Relaxed structures: P63/mcm Zr5Ge3(10-10) on Fm-3m Co2FeSi(110)

1 cell of Zr5Ge3(10-10) on 2 of Co2FeSi(110), with [0001] along [001]; the film is strained by −0.1% and −2.0% in the plane and +1.0% along its normal. The learned potential PET-MAD placed the film on the substrate, for up to three pairs of terminations. DFT then relaxed up to 6 Å on each side of the interface, with the rest of the substrate held and the rest of the film rigid, and the same atoms of each slab alone.

The interface (24 Co, 12 Fe, 12 Ge, 12 Si and 20 Zr atoms), relaxed in r2SCAN+rVV10:
80
Lattice="0 5.5873 0 -7.9016 0 0 0 0 38.4" pbc="T T F"
Si -5.926 0 7.085
Si -1.975 0 7.085
Co -3.951 1.397 7.085
Co 0 1.397 7.085
Fe -5.926 2.794 7.085
Fe -1.975 2.794 7.085
Co -3.951 4.19 7.085
Co 0 4.19 7.085
Fe -3.951 0 9.06
Fe 0 0 9.06
Co -5.926 1.397 9.06
Co -1.975 1.397 9.06
Si -3.951 2.794 9.06
Si 0 2.794 9.06
Co -5.926 4.19 9.06
Co -1.975 4.19 9.06
Si -5.926 0 11.035
Si -1.975 0 11.035
Co -3.951 1.397 11.035
Co 0 1.397 11.035
Fe -5.926 2.794 11.035
Fe -1.975 2.794 11.035
Co -3.951 4.19 11.035
Co 0 4.19 11.035
Fe -3.952 0 13.007
Fe -0.004 0 13.005
Co -5.928 1.393 13.003
Co -1.978 1.395 12.992
Si -7.897 2.794 12.995
Si -3.959 2.794 13.001
Co -5.928 4.194 13.003
Co -1.977 4.193 12.992
Co -0.002 1.396 14.945
Co -0.003 4.192 14.945
Si -5.926 0 15.024
Si -1.982 0 15.001
Co -3.956 1.389 14.95
Fe -5.931 2.794 15.008
Fe -1.976 2.793 14.965
Co -3.956 4.198 14.95
Si -3.928 2.793 16.839
Co -1.98 1.423 16.91
Si -0.038 2.794 16.867
Co -1.98 4.164 16.91
Fe -3.967 0 17.033
Fe -0.007 0 16.969
Co -5.936 1.385 16.959
Co -5.936 4.202 16.959
Ge -5.402 2.794 18.943
Ge -2.301 5.587 18.888
Zr -7.816 1.39 19.305
Zr -7.816 4.198 19.305
Zr -2.728 2.793 19.489
Zr -4.993 0 19.615
Ge -6.943 0 21.606
Zr -2.006 0.001 21.585
Zr -5.788 2.794 21.606
Ge -0.864 2.794 21.588
Zr -4.924 0.002 23.419
Zr -2.902 2.795 23.396
Zr -7.862 1.397 23.921
Zr -7.865 4.191 23.922
Ge -2.385 0.003 24.322
Ge -5.445 2.797 24.322
Ge -6.337 0.004 25.897
Ge -1.495 2.793 25.896
Zr -3.914 1.397 26.299
Zr -3.915 4.191 26.298
Zr -6.858 2.793 26.84
Zr -0.976 5.585 26.839
Zr -1.879 2.792 28.601
Zr -5.955 5.586 28.6
Ge -3.037 0 28.652
Ge -4.799 2.794 28.654
Zr -0.973 0.005 30.476
Zr -6.86 2.795 30.483
Zr -3.914 1.4 30.984
Zr -3.919 4.19 30.983
Ge -6.321 0.004 31.335
Ge -1.514 2.798 31.338

The strained slab of P63/mcm Zr5Ge3(10-10) alone (12 Ge and 20 Zr atoms), relaxed in r2SCAN+rVV10:
32
Lattice="0 5.5873 0 -7.9016 0 0 0 0 25.6" pbc="T T F"
Ge -5.491 2.792 6.547
Ge -2.365 5.585 6.547
Zr -7.879 1.394 6.953
Zr -7.88 4.188 6.952
Zr -2.931 2.79 7.444
Zr -4.925 5.585 7.443
Zr -5.877 2.791 9.302
Ge -0.881 2.791 9.262
Ge -6.976 5.584 9.262
Zr -1.979 5.585 9.302
Zr -2.911 2.793 11.088
Zr -4.946 5.587 11.089
Zr -7.876 1.394 11.611
Zr -7.879 4.188 11.612
Ge -2.399 0 12.012
Ge -5.459 2.794 12.012
Ge -6.351 0.001 13.587
Ge -1.509 2.791 13.586
Zr -3.928 1.395 13.99
Zr -3.929 4.188 13.988
Zr -6.872 2.791 14.53
Zr -0.99 5.582 14.529
Ge -4.813 2.792 16.344
Zr -1.893 2.789 16.291
Zr -5.969 5.584 16.291
Ge -3.051 5.584 16.343
Zr -0.987 0.002 18.166
Zr -6.874 2.792 18.174
Zr -3.928 1.397 18.674
Zr -3.933 4.187 18.673
Ge -6.335 0.002 19.026
Ge -1.528 2.796 19.028

The interface (24 Co, 12 Fe, 12 Ge, 12 Si and 20 Zr atoms), relaxed in r2SCAN+rVV10:
80
Lattice="0 5.5873 0 -7.9016 0 0 0 0 38.4" pbc="T T F"
Si -5.926 0 7.096
Si -1.975 0 7.096
Co -3.951 1.397 7.096
Co 0 1.397 7.096
Fe -5.926 2.794 7.096
Fe -1.975 2.794 7.096
Co -3.951 4.19 7.096
Co 0 4.19 7.096
Fe -3.951 0 9.072
Fe 0 0 9.072
Co -5.926 1.397 9.072
Co -1.975 1.397 9.072
Si -3.951 2.794 9.072
Si 0 2.794 9.072
Co -5.926 4.19 9.072
Co -1.975 4.19 9.072
Si -5.926 0 11.047
Si -1.975 0 11.047
Co -3.951 1.397 11.047
Co 0 1.397 11.047
Fe -5.926 2.794 11.047
Fe -1.975 2.794 11.047
Co -3.951 4.19 11.047
Co 0 4.19 11.047
Fe -3.954 0.002 13.021
Co -5.929 1.394 13.011
Co -1.976 1.389 12.999
Si -7.9 2.796 13.018
Si -3.952 2.791 13.018
Co -5.923 4.193 13.011
Co -1.975 4.199 12.999
Fe -7.898 5.585 13.021
Si -1.975 0 14.991
Co -7.889 1.392 14.967
Co -3.951 1.383 14.98
Fe -5.926 2.793 14.998
Fe -1.975 2.795 14.953
Co -7.901 4.205 14.982
Co -3.962 4.193 14.966
Si -5.926 5.586 15.016
Co -1.99 1.416 16.846
Co -1.96 4.175 16.85
Si -7.865 2.753 16.923
Si -3.984 2.831 16.927
Co -5.863 1.389 16.95
Co -5.987 4.194 16.952
Fe -7.896 0.097 17.075
Fe -3.957 5.49 17.067
Zr -3.032 1.419 19.165
Zr -0.908 4.143 19.168
Zr -5.922 2.782 19.335
Zr -5.92 5.576 19.431
Ge -0.406 1.353 19.977
Ge -3.535 4.208 19.977
Ge -4.433 1.389 21.561
Ge -7.408 4.174 21.561
Zr -1.97 2.781 21.933
Zr -1.97 5.574 21.944
Zr -6.934 1.377 22.51
Zr -4.908 4.186 22.511
Zr -3.956 1.384 24.28
Ge -1.093 1.384 24.279
Zr -7.882 4.176 24.279
Ge -2.848 4.18 24.279
Zr -6.93 1.383 26.076
Zr -4.908 4.178 26.08
Zr -1.965 2.781 26.614
Zr -1.968 5.574 26.616
Ge -4.384 1.386 27.013
Ge -7.454 4.178 27.013
Ge -0.44 1.384 28.595
Ge -3.501 4.176 28.593
Zr -5.921 2.779 28.958
Zr -5.92 5.572 28.956
Zr -2.961 1.382 29.549
Zr -0.979 4.177 29.548
Zr -7.753 1.386 31.245
Zr -4.093 4.179 31.241
Ge -4.982 1.381 31.296
Ge -6.862 4.178 31.297

The strained slab of P63/mcm Zr5Ge3(10-10) alone (12 Ge and 20 Zr atoms), relaxed in r2SCAN+rVV10:
32
Lattice="0 5.5873 0 -7.9016 0 0 0 0 25.6" pbc="T T F"
Zr -3.1 1.379 6.747
Zr -0.825 4.172 6.747
Ge -0.454 1.379 7.244
Zr -5.914 2.775 7.242
Ge -3.472 4.173 7.241
Zr -5.914 5.57 7.241
Ge -4.399 1.379 9.175
Ge -7.429 4.172 9.175
Zr -1.963 2.775 9.461
Zr -1.963 5.569 9.46
Zr -6.977 1.378 10.013
Zr -4.851 4.172 10.012
Zr -3.95 1.378 11.841
Ge -1.087 1.378 11.84
Zr -7.876 4.171 11.84
Ge -2.842 4.174 11.84
Zr -6.924 1.377 13.637
Zr -4.902 4.172 13.641
Zr -1.959 2.775 14.175
Zr -1.962 5.568 14.176
Ge -4.378 1.38 14.574
Ge -7.448 4.172 14.574
Ge -0.434 1.378 16.155
Ge -3.495 4.17 16.154
Zr -5.915 2.773 16.519
Zr -5.914 5.566 16.517
Zr -2.955 1.376 17.11
Zr -0.973 4.171 17.109
Zr -7.747 1.38 18.806
Zr -4.087 4.174 18.802
Ge -4.976 1.375 18.857
Ge -6.856 4.172 18.858

The interface (24 Co, 12 Fe, 12 Ge, 12 Si and 20 Zr atoms), relaxed in r2SCAN+rVV10:
80
Lattice="0 5.5873 0 -7.9016 0 0 0 0 38.4" pbc="T T F"
Si -5.926 0 7.073
Si -1.975 0 7.073
Co -3.951 1.397 7.073
Co 0 1.397 7.073
Fe -5.926 2.794 7.073
Fe -1.975 2.794 7.073
Co -3.951 4.19 7.073
Co 0 4.19 7.073
Fe -3.951 0 9.048
Fe 0 0 9.048
Co -5.926 1.397 9.048
Co -1.975 1.397 9.048
Si -3.951 2.794 9.048
Si 0 2.794 9.048
Co -5.926 4.19 9.048
Co -1.975 4.19 9.048
Si -5.926 0 11.024
Si -1.975 0 11.024
Co -3.951 1.397 11.024
Co 0 1.397 11.024
Fe -5.926 2.794 11.024
Fe -1.975 2.794 11.024
Co -3.951 4.19 11.024
Co 0 4.19 11.024
Fe -3.946 0.001 12.987
Co -5.926 1.392 12.973
Co -1.975 1.394 12.999
Si -3.947 2.8 12.989
Si -0.003 2.787 12.989
Co -5.926 4.196 12.973
Co -1.975 4.193 12.999
Fe -0.005 5.587 12.987
Co -3.952 1.399 14.923
Co -0.008 1.372 14.943
Fe -5.926 2.794 14.946
Co -7.9 4.189 14.923
Co -3.942 4.215 14.943
Si -5.926 0 14.97
Si -1.975 0 15.047
Fe -1.975 2.793 15.017
Si -7.871 2.82 16.819
Si -3.981 2.767 16.82
Co -5.963 1.393 16.851
Co -5.888 4.194 16.851
Fe -3.952 0.065 16.982
Co -1.936 1.412 16.991
Co -2.014 4.176 16.989
Fe -7.9 5.522 16.983
Ge -5.051 1.292 19.083
Ge -6.797 4.296 19.083
Zr -0.139 1.449 19.175
Zr -3.807 4.139 19.175
Zr -2.998 1.388 20.918
Zr -0.947 4.2 20.918
Zr -5.923 2.794 21.377
Zr -5.923 0 21.468
Ge -0.449 1.408 21.903
Ge -3.496 4.181 21.903
Ge -4.393 1.41 23.431
Ge -7.453 4.177 23.431
Zr -1.972 0.001 23.845
Zr -1.973 2.795 23.851
Zr -6.934 1.394 24.377
Zr -4.913 4.191 24.378
Zr -3.958 1.399 26.179
Ge -1.095 1.399 26.178
Zr -7.884 4.191 26.178
Ge -2.85 4.195 26.178
Zr -6.94 1.398 27.938
Zr -4.905 4.194 27.943
Zr -1.972 0.002 28.546
Zr -1.97 2.796 28.545
Ge -4.424 1.404 28.866
Ge -7.421 4.193 28.867
Ge -0.428 1.402 30.578
Ge -3.513 4.197 30.578
Zr -5.923 0.004 30.881
Zr -5.924 2.798 30.884
Zr -3.043 1.403 31.272
Zr -0.902 4.193 31.276

The strained slab of P63/mcm Zr5Ge3(10-10) alone (12 Ge and 20 Zr atoms), relaxed in r2SCAN+rVV10:
32
Lattice="0 5.5873 0 -7.9016 0 0 0 0 25.6" pbc="T T F"
Ge -5.054 1.398 6.716
Ge -6.784 4.191 6.716
Zr -7.837 1.398 6.808
Zr -4.002 4.192 6.808
Zr -2.978 1.398 8.476
Zr -0.958 4.192 8.476
Zr -5.919 0.001 9.063
Zr -5.919 2.795 9.063
Ge -0.446 1.398 9.455
Ge -3.491 4.192 9.455
Ge -4.382 1.398 11.022
Ge -7.456 4.191 11.021
Zr -1.968 0.002 11.428
Zr -1.969 2.796 11.429
Zr -6.929 1.395 11.96
Zr -4.909 4.192 11.962
Zr -3.954 1.4 13.763
Ge -1.091 1.4 13.762
Zr -7.88 4.192 13.762
Ge -2.846 4.196 13.762
Zr -6.935 1.399 15.522
Zr -4.901 4.195 15.527
Zr -1.968 0.003 16.13
Zr -1.966 2.796 16.128
Ge -4.42 1.405 16.45
Ge -7.417 4.194 16.45
Ge -0.424 1.403 18.162
Ge -3.509 4.198 18.162
Zr -5.919 0.004 18.465
Zr -5.92 2.799 18.468
Zr -3.039 1.404 18.856
Zr -0.898 4.194 18.86
